Relaxed surfaces of As2Be2O7 (Cmmm)

Miller indices refer to the conventional cell with roughly a = 5.1 Å, b = 14.2 Å, c = 2.9 Å. A slab's termination, or an adsorbate's site, needn't be the most stable one. Unless it was free, the lattice is the bulk crystal's, which may come from another functional.

A (110) slab (6 As, 6 Be and 21 O atoms), relaxed in PBEsol:
33
Lattice="2.7944 0 0 0 7.5383 0 0 0 27.3646" pbc="T T F"
O 1.397 4.876 6.92
O 0 7.14 7.219
Be 1.397 0.229 7.554
As 0 5.36 7.954
O 1.397 1.732 8.187
O 0 3.903 9.004
O 1.397 6.054 9.074
As 0 2.208 9.383
O 0 0.462 9.933
Be 1.397 7.231 10.229
O 1.397 2.521 10.571
O 1.397 6.795 11.862
Be 1.397 2.124 12.18
O 0 1.367 12.435
As 0 7.196 13.052
O 1.397 3.484 13.161
O 0 5.572 13.682
O 1.397 0.122 14.203
As 0 3.948 14.313
O 0 2.239 14.93
Be 1.397 1.482 15.185
O 1.397 4.349 15.503
O 1.397 1.085 16.794
Be 1.397 3.913 17.136
O 0 3.144 17.432
As 0 1.398 17.982
O 1.397 5.091 18.29
O 0 7.242 18.36
O 1.397 1.875 19.177
As 0 5.785 19.411
Be 1.397 3.377 19.81
O 0 4.005 20.146
O 1.397 6.269 20.444

A (100) slab (8 As, 8 Be and 28 O atoms), relaxed in PBEsol with the first 18 atoms held:
44
Lattice="2.7944 0 0 0 14.1173 0 0 0 24.3086" pbc="T T F"
Be 1.397 2.698 10.831
O 0 3.498 10.831
As 0 5.319 10.831
O 0 7.059 10.831
As 0 8.799 10.831
O 0 10.619 10.831
Be 1.397 11.419 10.831
O 1.397 5.29 12.077
O 1.397 8.828 12.077
O 1.397 1.769 12.232
O 1.397 12.348 12.232
O 0 0 13.477
As 0 1.74 13.477
O 0 3.561 13.477
Be 1.397 4.361 13.477
Be 1.397 9.757 13.477
O 0 10.557 13.477
As 0 12.377 13.477
O 1.397 1.488 6.932
O 1.397 12.629 6.932
O 0 3.563 7.889
O 0 10.554 7.889
As 0 1.65 8.051
As 0 12.468 8.051
Be 1.397 3.928 8.5
Be 1.397 10.189 8.5
O 0 0 8.744
O 1.397 2.083 9.327
O 1.397 12.034 9.327
O 1.397 5.219 9.571
O 1.397 8.899 9.571
O 1.397 1.84 14.738
O 1.397 12.277 14.738
O 1.397 4.976 14.981
O 1.397 9.142 14.981
O 0 7.059 15.565
Be 1.397 3.13 15.809
Be 1.397 10.987 15.809
As 0 5.409 16.258
As 0 8.708 16.258
O 0 3.495 16.419
O 0 10.622 16.419
O 1.397 5.571 17.377
O 1.397 8.547 17.377
